Relaxed crystal structures

CuAl(SO4)2 (C2/m), relaxed in r2SCANh:
{"group": "C2/m", "cell": {"a": 8.041, "b": 5.025, "c": 7.519, "beta": 100.19}, "sites": [["Cu", "2a", 0, 0, 0], ["Al", "2c", 0, 0, 0.5], ["S", "4i", 0.3196, 0, 0.2971], ["O", "4i", 0.2114, 0, 0.4346], ["O", "4i", 0.2257, 0, 0.1137], ["O", "8j", 0.071, 0.2623, 0.6778]]}

Cu4Al4MoO4(SO4)7 (Cm), relaxed in r2SCANh:
{"group": "Cm", "cell": {"a": 15.099, "b": 10.2, "c": 10.051, "beta": 127.33}, "sites": [["Cu", "2a", 0, 0, 0], ["Cu", "2a", 0.4898, 0, 0.015], ["Cu", "4b", 0.2387, 0.2503, 0.519], ["Al", "2a", 0.2436, 0, 0.0197], ["Al", "2a", 0.7384, 0, 0.0165], ["Al", "4b", 0.4973, 0.2442, 0.5221], ["Mo", "2a", 0.0182, 0, 0.3371], ["S", "2a", 0.4805, 0, 0.6987], ["S", "2a", 0.5037, 0, 0.3357], ["S", "2a", 0.9827, 0, 0.6903], ["S", "4b", 0.2359, 0.2496, 0.2032], ["S", "4b", 0.2524, 0.252, 0.8407], ["O", "2a", 0.0686, 0, 0.2212], ["O", "2a", 0.1045, 0, 0.8101], ["O", "2a", 0.3817, 0, 0.228], ["O", "2a", 0.4339, 0, 0.7896], ["O", "2a", 0.5475, 0, 0.2409], ["O", "2a", 0.6026, 0, 0.8101], ["O", "2a", 0.874, 0, 0.2171], ["O", "2a", 0.9294, 0, 0.772], ["O", "4b", 0.046, 0.3845, 0.4458], ["O", "4b", 0.0651, 0.1416, 0.4641], ["O", "4b", 0.1305, 0.2551, 0.7381], ["O", "4b", 0.1908, 0.3661, 0.0931], ["O", "4b", 0.1941, 0.1315, 0.0953], ["O", "4b", 0.1937, 0.2491, 0.2999], ["O", "4b", 0.2938, 0.1324, 0.9458], ["O", "4b", 0.2948, 0.2526, 0.7442], ["O", "4b", 0.2956, 0.3684, 0.9502], ["O", "4b", 0.3582, 0.2507, 0.3083], ["O", "4b", 0.4406, 0.1173, 0.5907], ["O", "4b", 0.4449, 0.3832, 0.5827]]}

Cu4Al3Sb(SO4)8 (C2/m), relaxed in r2SCANh:
{"group": "C2/m", "cell": {"a": 15.142, "b": 10.232, "c": 10.189, "beta": 127.19}, "sites": [["Cu", "4g", 0, 0.2193, 0], ["Cu", "4i", 0.2585, 0, 0.5053], ["Al", "2c", 0, 0, 0.5], ["Al", "4e", 0.25, 0.25, 0], ["Sb", "2d", 0, 0.5, 0.5], ["S", "4i", 0.2375, 0, 0.166], ["S", "4i", 0.2578, 0, 0.8168], ["S", "8j", 0.0138, 0.2352, 0.311], ["O", "4i", 0.1363, 0, 0.7085], ["O", "4i", 0.2147, 0, 0.2848], ["O", "4i", 0.3031, 0, 0.7254], ["O", "4i", 0.3563, 0, 0.2418], ["O", "8j", 0.0506, 0.1272, 0.4289], ["O", "8j", 0.0552, 0.2107, 0.2169], ["O", "8j", 0.0663, 0.3557, 0.4087], ["O", "8j", 0.1077, 0.249, 0.7917], ["O", "8j", 0.19, 0.119, 0.0622], ["O", "8j", 0.2025, 0.3824, 0.0769]]}

Cu4Al4(TeO4)(SO4)7 (Cm), relaxed in r2SCANh:
{"group": "Cm", "cell": {"a": 15.122, "b": 10.205, "c": 10.054, "beta": 127.66}, "sites": [["Cu", "2a", 0, 0, 0], ["Cu", "2a", 0.4991, 0, 0.9744], ["Cu", "4b", 0.2433, 0.2499, 0.4603], ["Al", "2a", 0.2492, 0, 0.9654], ["Al", "2a", 0.745, 0, 0.9652], ["Al", "4b", 0.4897, 0.2443, 0.4665], ["Te", "2a", 0.972, 0, 0.6549], ["S", "2a", 0.0064, 0, 0.3004], ["S", "2a", 0.4836, 0, 0.6511], ["S", "2a", 0.5068, 0, 0.2891], ["S", "4b", 0.2338, 0.2474, 0.142], ["S", "4b", 0.2515, 0.2513, 0.7823], ["O", "2a", 0.0639, 0, 0.2256], ["O", "2a", 0.119, 0, 0.7573], ["O", "2a", 0.3843, 0, 0.1749], ["O", "2a", 0.4416, 0, 0.748], ["O", "2a", 0.5547, 0, 0.2003], ["O", "2a", 0.6058, 0, 0.757], ["O", "2a", 0.8846, 0, 0.1757], ["O", "2a", 0.9182, 0, 0.7726], ["O", "4b", 0.0424, 0.1169, 0.4077], ["O", "4b", 0.0462, 0.3826, 0.3973], ["O", "4b", 0.1289, 0.2508, 0.6804], ["O", "4b", 0.189, 0.2449, 0.2352], ["O", "4b", 0.1907, 0.1319, 0.0299], ["O", "4b", 0.1941, 0.3679, 0.0389], ["O", "4b", 0.29, 0.2516, 0.681], ["O", "4b", 0.2946, 0.3691, 0.8906], ["O", "4b", 0.2989, 0.1351, 0.8932], ["O", "4b", 0.3561, 0.2435, 0.2489], ["O", "4b", 0.4175, 0.3584, 0.5191], ["O", "4b", 0.4402, 0.1155, 0.5405]]}

Cu4Al4(SO4)7(SeO4) (Cm), relaxed in r2SCANh:
{"group": "Cm", "cell": {"a": 15.048, "b": 10.12, "c": 10.018, "beta": 127.65}, "sites": [["Cu", "2a", 0, 0, 0], ["Cu", "2a", 0.4964, 0, 0.9859], ["Cu", "4b", 0.2453, 0.2502, 0.482], ["Al", "2a", 0.2469, 0, 0.9863], ["Al", "2a", 0.7459, 0, 0.9815], ["Al", "4b", 0.4935, 0.2473, 0.4835], ["Se", "2a", 0.9773, 0, 0.6658], ["S", "2a", 0.0077, 0, 0.31], ["S", "2a", 0.484, 0, 0.6648], ["S", "2a", 0.5071, 0, 0.305], ["S", "4b", 0.2342, 0.25, 0.162], ["S", "4b", 0.2548, 0.2493, 0.8023], ["O", "2a", 0.0591, 0, 0.2258], ["O", "2a", 0.1128, 0, 0.774], ["O", "2a", 0.3842, 0, 0.1964], ["O", "2a", 0.4408, 0, 0.7604], ["O", "2a", 0.5518, 0, 0.2113], ["O", "2a", 0.6068, 0, 0.7714], ["O", "2a", 0.8848, 0, 0.193], ["O", "2a", 0.9275, 0, 0.7704], ["O", "4b", 0.0468, 0.1178, 0.4188], ["O", "4b", 0.0488, 0.3818, 0.414], ["O", "4b", 0.1317, 0.2498, 0.6967], ["O", "4b", 0.1899, 0.2524, 0.2563], ["O", "4b", 0.1909, 0.131, 0.0539], ["O", "4b", 0.1932, 0.368, 0.0528], ["O", "4b", 0.297, 0.2456, 0.7054], ["O", "4b", 0.2978, 0.3692, 0.9086], ["O", "4b", 0.2988, 0.1331, 0.9149], ["O", "4b", 0.357, 0.2475, 0.2689], ["O", "4b", 0.4281, 0.3697, 0.5438], ["O", "4b", 0.441, 0.1173, 0.5546]]}

BiCu4Al3(SO4)8 (C2/m), relaxed in r2SCANh:
{"group": "C2/m", "cell": {"a": 15.16, "b": 10.25, "c": 10.216, "beta": 127.09}, "sites": [["Bi", "2a", 0, 0, 0], ["Cu", "4h", 0, 0.2859, 0.5], ["Cu", "4i", 0.2409, 0, 0.9942], ["Al", "2b", 0, 0.5, 0], ["Al", "4f", 0.25, 0.25, 0.5], ["S", "4i", 0.243, 0, 0.6838], ["S", "4i", 0.2612, 0, 0.3356], ["S", "8j", 0.0141, 0.267, 0.8097], ["O", "4i", 0.1442, 0, 0.2672], ["O", "4i", 0.1978, 0, 0.7751], ["O", "4i", 0.279, 0, 0.2113], ["O", "4i", 0.3642, 0, 0.7919], ["O", "8j", 0.0504, 0.373, 0.9293], ["O", "8j", 0.0549, 0.2954, 0.7158], ["O", "8j", 0.0674, 0.1464, 0.9049], ["O", "8j", 0.1071, 0.2518, 0.2922], ["O", "8j", 0.1896, 0.3809, 0.5618], ["O", "8j", 0.2035, 0.1175, 0.5781]]}

Cu4ScAl3(SO4)8 (C2/m), relaxed in r2SCANh:
{"group": "C2/m", "cell": {"a": 15.164, "b": 10.199, "c": 10.061, "beta": 127.11}, "sites": [["Cu", "4g", 0, 0.2636, 0], ["Cu", "4i", 0.2539, 0, 0.5054], ["Sc", "2c", 0, 0, 0.5], ["Al", "2d", 0, 0.5, 0.5], ["Al", "4e", 0.25, 0.25, 0], ["S", "4i", 0.2417, 0, 0.1842], ["S", "4i", 0.2673, 0, 0.8296], ["S", "8j", 0.0108, 0.2577, 0.3138], ["O", "4i", 0.1467, 0, 0.7275], ["O", "4i", 0.1978, 0, 0.2789], ["O", "4i", 0.308, 0, 0.7309], ["O", "4i", 0.3628, 0, 0.2918], ["O", "8j", 0.049, 0.3734, 0.4232], ["O", "8j", 0.0548, 0.2658, 0.2201], ["O", "8j", 0.0577, 0.1413, 0.4218], ["O", "8j", 0.1105, 0.2493, 0.7918], ["O", "8j", 0.192, 0.3815, 0.0643], ["O", "8j", 0.2011, 0.1177, 0.0765]]}

Cu4GaAl3(SO4)8 (C2/m), relaxed in r2SCANh:
{"group": "C2/m", "cell": {"a": 15.004, "b": 10.095, "c": 10.005, "beta": 127.64}, "sites": [["Cu", "4g", 0, 0.2538, 0], ["Cu", "4i", 0.2482, 0, 0.4991], ["Ga", "2c", 0, 0, 0.5], ["Al", "2d", 0, 0.5, 0.5], ["Al", "4e", 0.25, 0.25, 0], ["S", "4i", 0.2385, 0, 0.1798], ["S", "4i", 0.2631, 0, 0.8241], ["S", "8j", 0.0125, 0.2522, 0.3198], ["O", "4i", 0.1401, 0, 0.7215], ["O", "4i", 0.1936, 0, 0.2734], ["O", "4i", 0.3045, 0, 0.7258], ["O", "4i", 0.3617, 0, 0.2882], ["O", "8j", 0.0535, 0.3703, 0.4291], ["O", "8j", 0.0566, 0.255, 0.2251], ["O", "8j", 0.0584, 0.134, 0.4302], ["O", "8j", 0.1107, 0.2489, 0.7872], ["O", "8j", 0.1937, 0.3812, 0.0669], ["O", "8j", 0.1967, 0.1186, 0.0707]]}
